Relaxed structures: Fd-3m Ge(110) on F-43m AgI(110)

4 cells of Ge(110) on 3 of AgI(110), with [1-10] along [1-1-2]; the film is strained by −0.3% and −0.3% in the plane and +0.4% along its normal. The learned potential PET-MAD placed the film on the substrate, for up to three pairs of terminations. DFT then relaxed up to 6 Å on each side of the interface, with the rest of the substrate held and the rest of the film rigid, and the same atoms of each slab alone.

The interface (Ag24Ge88H8I24), relaxed in r2SCAN+rVV10:
144
Lattice="4.6049 6.5123 0 -9.2098 6.5123 0 0 0 53.76" pbc="T T F"
I -0.395 1.716 7.168
I -5 8.228 7.168
I -0.395 8.228 7.168
Ag -2.736 2.559 8.499
Ag -7.34 9.072 8.499
Ag -2.736 9.072 8.499
Ag -8.937 6.713 9.395
Ag -4.332 6.713 9.395
Ag 0.273 6.713 9.395
I -6.726 5.031 9.675
I -2.121 5.031 9.675
I 2.484 5.031 9.675
I 0 1.628 11.874
Ag -2.302 3.256 11.874
Ag 2.302 3.256 11.874
I -4.605 8.14 11.874
I 0 8.14 11.874
Ag -2.302 9.768 11.874
Ag 0 0 14.176
I -6.907 4.884 14.176
I -2.302 4.884 14.176
I 2.302 4.884 14.176
Ag -4.605 6.512 14.176
Ag 0 6.512 14.176
I 0 1.628 16.479
Ag -2.302 3.256 16.479
Ag 2.302 3.256 16.479
I -4.605 8.14 16.479
I 0 8.14 16.479
Ag -2.302 9.768 16.479
Ag 0 0 18.781
I -6.907 4.884 18.781
I -2.302 4.884 18.781
I 2.302 4.884 18.781
Ag -4.605 6.512 18.781
Ag 0 6.512 18.781
I -0.08 8.58 20.71
I 0.201 1.681 21
I -4.476 8.075 21.096
Ag -6.729 9.752 21.121
Ag -2.141 3.225 21.153
Ag -2.545 10.075 21.364
I -0.926 5.287 22.906
I 2.995 5.349 22.928
Ag 1.297 7.66 22.949
I -6.435 5.318 23.421
Ag -3.439 8.564 23.738
Ag -1.013 2.413 23.815
Ge 1.127 1.891 25.107
Ge -1.332 8.407 25.154
Ge -5.584 8.783 25.156
Ge 1.151 8.921 25.153
Ge -8.029 5.981 25.523
Ge -1.355 5.977 25.509
Ge -5.532 11.218 25.469
Ge -3.457 4.78 25.66
Ge 2.317 5.816 27.243
Ge -2.281 1.78 27.29
Ge 0.093 2.463 27.28
Ge 0.025 4.912 27.3
Ge -6.921 4.934 27.441
Ge -4.632 8.258 27.366
Ge -2.285 8.996 27.353
Ge -4.658 5.808 27.477
Ge -3.432 2.5 29.341
Ge 3.414 4.988 29.331
Ge -1.109 5.791 29.327
Ge 1.138 1.735 29.372
Ge -3.403 4.94 29.406
Ge -8.093 5.803 29.393
Ge -1.144 8.24 29.366
Ge -5.764 9.044 29.372
Ge -2.305 1.721 31.371
Ge 0.001 2.531 31.371
Ge -6.91 4.977 31.371
Ge -0.003 4.977 31.371
Ge -4.604 5.787 31.371
Ge 2.304 5.787 31.371
Ge -4.607 8.233 31.371
Ge -2.301 9.043 31.371
Ge 1.149 1.721 33.379
Ge -3.453 2.531 33.379
Ge -3.456 4.977 33.379
Ge 3.451 4.977 33.379
Ge -8.057 5.787 33.379
Ge -1.15 5.787 33.379
Ge -1.154 8.233 33.379
Ge -5.755 9.043 33.379
Ge -2.305 1.721 35.387
Ge 0.001 2.531 35.386
Ge -6.91 4.977 35.387
Ge -0.003 4.977 35.387
Ge -4.604 5.787 35.386
Ge 2.304 5.787 35.386
Ge -4.607 8.233 35.387
Ge -2.301 9.043 35.386
Ge 1.149 1.721 37.395
Ge -3.453 2.531 37.394
Ge -3.456 4.977 37.395
Ge 3.451 4.977 37.395
Ge -8.057 5.787 37.394
Ge -1.15 5.787 37.394
Ge -1.154 8.233 37.395
Ge -5.755 9.043 37.394
Ge -2.305 1.721 39.403
Ge 0.001 2.531 39.402
Ge -6.91 4.977 39.403
Ge -0.003 4.977 39.403
Ge -4.604 5.787 39.402
Ge 2.304 5.787 39.402
Ge -4.607 8.233 39.403
Ge -2.301 9.043 39.402
Ge 1.147 1.721 41.409
Ge -3.452 2.53 41.408
Ge -3.458 4.977 41.409
Ge 3.45 4.977 41.409
Ge -8.057 5.786 41.408
Ge -1.149 5.786 41.408
Ge -1.155 8.233 41.409
Ge -5.754 9.042 41.408
Ge -2.305 1.72 43.416
Ge 0.001 2.531 43.417
Ge -6.91 4.976 43.416
Ge -0.002 4.976 43.416
Ge -4.604 5.787 43.417
Ge 2.304 5.787 43.417
Ge -4.607 8.232 43.416
Ge -2.301 9.043 43.417
Ge 1.161 1.708 45.395
Ge -3.468 2.539 45.395
Ge -3.444 4.965 45.395
Ge 3.463 4.965 45.395
Ge -8.072 5.795 45.395
Ge -1.165 5.795 45.395
Ge -1.142 8.221 45.395
Ge -5.77 9.051 45.395
H -2.723 2.014 46.637
H 0.414 2.231 46.635
H -7.328 5.27 46.637
H -0.42 5.27 46.637
H -4.191 5.487 46.635
H 2.716 5.487 46.635
H -5.025 8.527 46.637
H -1.889 8.744 46.635

The strained slab of Fd-3m Ge(110) alone (Ge88H8), relaxed in r2SCAN+rVV10:
96
Lattice="4.6049 6.5123 0 -9.2098 6.5123 0 0 0 35.84" pbc="T T F"
Ge 0.992 1.875 7.119
Ge -3.612 5.13 7.118
Ge 3.295 5.131 7.119
Ge -1.31 8.387 7.118
Ge -3.755 2.789 7.895
Ge -8.36 6.046 7.895
Ge -1.452 6.045 7.895
Ge -6.058 9.302 7.896
Ge 0.086 2.52 9.401
Ge -4.518 5.776 9.4
Ge 2.388 5.775 9.4
Ge -2.216 9.031 9.4
Ge -2.239 1.721 9.454
Ge -6.843 4.977 9.453
Ge 0.063 4.977 9.455
Ge -4.541 8.234 9.454
Ge 1.197 1.735 11.453
Ge -3.397 2.543 11.482
Ge -3.408 4.992 11.453
Ge 3.499 4.992 11.453
Ge -8.002 5.798 11.482
Ge -1.095 5.799 11.483
Ge -1.105 8.248 11.453
Ge -5.7 9.055 11.482
Ge -2.24 1.727 13.481
Ge 0.066 2.537 13.481
Ge -6.845 4.983 13.481
Ge 0.062 4.983 13.481
Ge -4.539 5.794 13.481
Ge 2.369 5.793 13.481
Ge -4.542 8.239 13.481
Ge -2.236 9.05 13.481
Ge 1.214 1.727 15.489
Ge -3.387 2.537 15.489
Ge -3.391 4.983 15.489
Ge 3.516 4.983 15.489
Ge -7.992 5.793 15.489
Ge -1.085 5.793 15.489
Ge -1.089 8.239 15.489
Ge -5.69 9.05 15.489
Ge -2.24 1.727 17.497
Ge 0.066 2.537 17.497
Ge -6.845 4.983 17.497
Ge 0.062 4.983 17.497
Ge -4.539 5.794 17.497
Ge 2.369 5.793 17.497
Ge -4.542 8.239 17.497
Ge -2.236 9.05 17.497
Ge 1.214 1.727 19.505
Ge -3.387 2.537 19.504
Ge -3.391 4.983 19.505
Ge 3.516 4.983 19.505
Ge -7.992 5.793 19.504
Ge -1.085 5.793 19.504
Ge -1.089 8.239 19.505
Ge -5.69 9.05 19.504
Ge -2.24 1.727 21.513
Ge 0.066 2.537 21.512
Ge -6.845 4.983 21.513
Ge 0.062 4.983 21.513
Ge -4.539 5.794 21.512
Ge 2.369 5.793 21.512
Ge -4.542 8.239 21.513
Ge -2.236 9.05 21.512
Ge 1.212 1.728 23.519
Ge -3.387 2.536 23.519
Ge -3.393 4.984 23.519
Ge 3.515 4.984 23.519
Ge -7.992 5.792 23.519
Ge -1.084 5.792 23.519
Ge -1.09 8.24 23.519
Ge -5.689 9.048 23.519
Ge -2.24 1.726 25.526
Ge 0.066 2.537 25.527
Ge -6.845 4.982 25.526
Ge 0.063 4.982 25.526
Ge -4.539 5.793 25.527
Ge 2.369 5.793 25.527
Ge -4.542 8.239 25.526
Ge -2.236 9.049 25.527
Ge -3.402 2.545 27.505
Ge -3.379 4.971 27.505
Ge -8.007 5.801 27.505
Ge -1.1 5.801 27.505
Ge -7.984 8.227 27.505
Ge -1.077 8.227 27.505
Ge -5.705 9.057 27.505
Ge -5.681 11.483 27.505
H -2.658 2.021 28.747
H 0.479 2.238 28.745
H -7.263 5.277 28.747
H -0.355 5.277 28.747
H -4.126 5.494 28.745
H 2.781 5.494 28.745
H -4.96 8.533 28.747
H -1.824 8.75 28.745
